Relaxed surfaces of Ta4N5 (I4/m)

Miller indices refer to the conventional cell with roughly a = 6.8 Å, c = 4.3 Å. A slab's termination, or an adsorbate's site, needn't be the most stable one. Unless it was free, the lattice is the bulk crystal's, which may come from another functional.

A (310) slab (20 N and 16 Ta atoms), relaxed in RPBE:
36
Lattice="4.3099 0 0 2.155 10.946 0 0 0 21.6606" pbc="T T F"
N 4.31 0.021 7.342
N 2.155 2.106 7.442
N 4.31 8.715 7.412
N 4.31 4.337 7.47
N 2.155 6.704 7.504
Ta 4.31 6.336 7.634
Ta 4.31 2.327 7.651
Ta 2.155 8.864 7.713
Ta 4.31 10.907 7.754
Ta 2.155 2.145 9.629
Ta 4.31 4.449 9.602
N 4.31 2.24 9.74
Ta 2.155 6.461 9.748
N 4.31 6.664 9.743
Ta 4.31 8.848 9.672
N 2.155 0.049 9.754
N 2.155 4.314 9.787
N 2.155 8.727 9.754
Ta 2.155 0.106 11.913
N 2.155 2.254 11.874
N 4.31 4.327 11.92
N 2.155 6.519 11.906
N 4.31 8.786 11.906
N 2.155 10.849 11.918
Ta 2.155 4.423 12.032
Ta 2.155 8.666 11.988
Ta 4.31 2.119 12.058
Ta 2.155 6.607 13.906
Ta 4.31 8.65 13.948
Ta 4.31 0.231 14.027
Ta 4.31 4.241 14.01
N 4.31 2.231 14.191
N 2.155 4.462 14.218
N 2.155 8.799 14.249
N 4.31 10.81 14.157
N 4.31 6.547 14.319

A (310) slab with H added as an adsorbate (1 H, 40 N and 32 Ta atoms), relaxed in RPBE with the first 36 atoms held:
73
Lattice="8.6199 0 0 2.155 10.946 0 0 0 21.6606" pbc="T T F"
N 4.31 0.021 6.092
N 8.62 0.021 6.092
N 2.155 2.106 6.192
N 6.465 2.106 6.192
N 4.31 4.337 6.22
N 8.62 4.337 6.22
N 4.31 8.715 6.162
N 8.62 8.715 6.162
N 2.155 6.704 6.254
N 6.465 6.704 6.254
Ta 4.31 2.327 6.401
Ta 8.62 2.327 6.401
Ta 4.31 6.336 6.384
Ta 8.62 6.336 6.384
Ta 2.155 8.864 6.463
Ta 6.465 8.864 6.463
Ta 4.31 10.907 6.504
Ta 8.62 10.907 6.504
Ta 2.155 2.145 8.379
Ta 6.465 2.145 8.379
Ta 4.31 4.449 8.352
Ta 8.62 4.449 8.352
Ta 4.31 8.848 8.422
Ta 8.62 8.848 8.422
N 2.155 0.049 8.504
N 6.465 0.049 8.504
N 4.31 2.24 8.49
N 8.62 2.24 8.49
N 2.155 4.314 8.537
N 6.465 4.314 8.537
Ta 2.155 6.461 8.498
Ta 6.465 6.461 8.498
N 4.31 6.664 8.493
N 8.62 6.664 8.493
N 2.155 8.727 8.504
N 6.465 8.727 8.504
N 2.157 2.255 10.636
N 2.148 6.52 10.648
N 6.463 10.857 10.594
Ta 2.161 0.104 10.652
Ta 6.459 0.12 10.663
Ta 4.305 2.087 10.737
N 6.456 2.262 10.653
N 4.312 4.327 10.674
N 8.621 4.322 10.661
N 6.477 6.536 10.657
Ta 2.158 8.663 10.721
Ta 6.467 8.713 10.733
N 4.307 8.791 10.65
N 8.628 8.804 10.654
N 2.159 10.843 10.682
Ta 8.619 2.116 10.811
Ta 2.137 4.418 10.775
Ta 6.488 4.411 10.772
Ta 2.136 6.6 12.642
Ta 6.483 6.623 12.643
Ta 4.354 0.04 12.729
Ta 4.326 4.428 12.733
Ta 4.308 8.657 12.686
Ta 8.626 8.659 12.69
Ta 8.606 0.223 12.781
Ta 8.625 4.224 12.759
N 4.186 2.224 12.949
N 4.299 10.791 12.891
N 8.639 10.827 12.929
N 8.632 2.222 12.952
N 2.157 4.461 12.975
N 6.473 4.472 12.962
N 2.154 8.791 12.998
N 4.31 6.539 13.058
N 8.63 6.564 13.062
N 6.472 8.802 13.057
H 3.192 2.225 13.24

A (310) slab with H added as an adsorbate (1 H, 40 N and 32 Ta atoms), relaxed in RPBE with the first 36 atoms held:
73
Lattice="8.6199 0 0 2.155 10.946 0 0 0 21.6606" pbc="T T F"
N 4.31 0.021 6.092
N 8.62 0.021 6.092
N 2.155 2.106 6.192
N 6.465 2.106 6.192
N 4.31 4.337 6.22
N 8.62 4.337 6.22
N 4.31 8.715 6.162
N 8.62 8.715 6.162
N 2.155 6.704 6.254
N 6.465 6.704 6.254
Ta 4.31 2.327 6.401
Ta 8.62 2.327 6.401
Ta 4.31 6.336 6.384
Ta 8.62 6.336 6.384
Ta 2.155 8.864 6.463
Ta 6.465 8.864 6.463
Ta 4.31 10.907 6.504
Ta 8.62 10.907 6.504
Ta 2.155 2.145 8.379
Ta 6.465 2.145 8.379
Ta 4.31 4.449 8.352
Ta 8.62 4.449 8.352
Ta 4.31 8.848 8.422
Ta 8.62 8.848 8.422
N 2.155 0.049 8.504
N 6.465 0.049 8.504
N 4.31 2.24 8.49
N 8.62 2.24 8.49
N 2.155 4.314 8.537
N 6.465 4.314 8.537
Ta 2.155 6.461 8.498
Ta 6.465 6.461 8.498
N 4.31 6.664 8.493
N 8.62 6.664 8.493
N 2.155 8.727 8.504
N 6.465 8.727 8.504
N 2.156 2.242 10.627
N 6.463 2.246 10.625
N 6.464 10.872 10.613
Ta 2.21 0.093 10.663
Ta 6.41 0.093 10.664
N 4.31 4.31 10.67
N 8.619 4.33 10.661
N 2.157 6.51 10.659
N 6.464 6.535 10.66
Ta 2.155 8.664 10.742
Ta 6.465 8.699 10.734
N 4.308 8.785 10.661
N 8.622 8.784 10.661
N 2.156 10.849 10.72
Ta 4.313 2.102 10.806
Ta 8.616 2.121 10.813
Ta 2.142 4.412 10.783
Ta 6.477 4.431 10.776
Ta 2.156 6.599 12.658
Ta 6.463 6.592 12.657
Ta 8.628 8.649 12.704
Ta 4.301 8.652 12.704
Ta 8.617 0.22 12.791
Ta 4.316 4.243 12.758
Ta 8.614 4.228 12.761
Ta 4.316 0.245 12.941
N 4.312 2.245 12.938
N 8.618 2.22 12.939
N 4.281 10.792 12.888
N 8.649 10.792 12.897
N 2.156 4.454 12.956
N 6.464 4.453 12.973
N 2.154 8.786 13.007
N 6.466 8.769 12.96
N 4.313 6.543 13.06
N 8.617 6.541 13.056
H 4.309 0.195 14.756
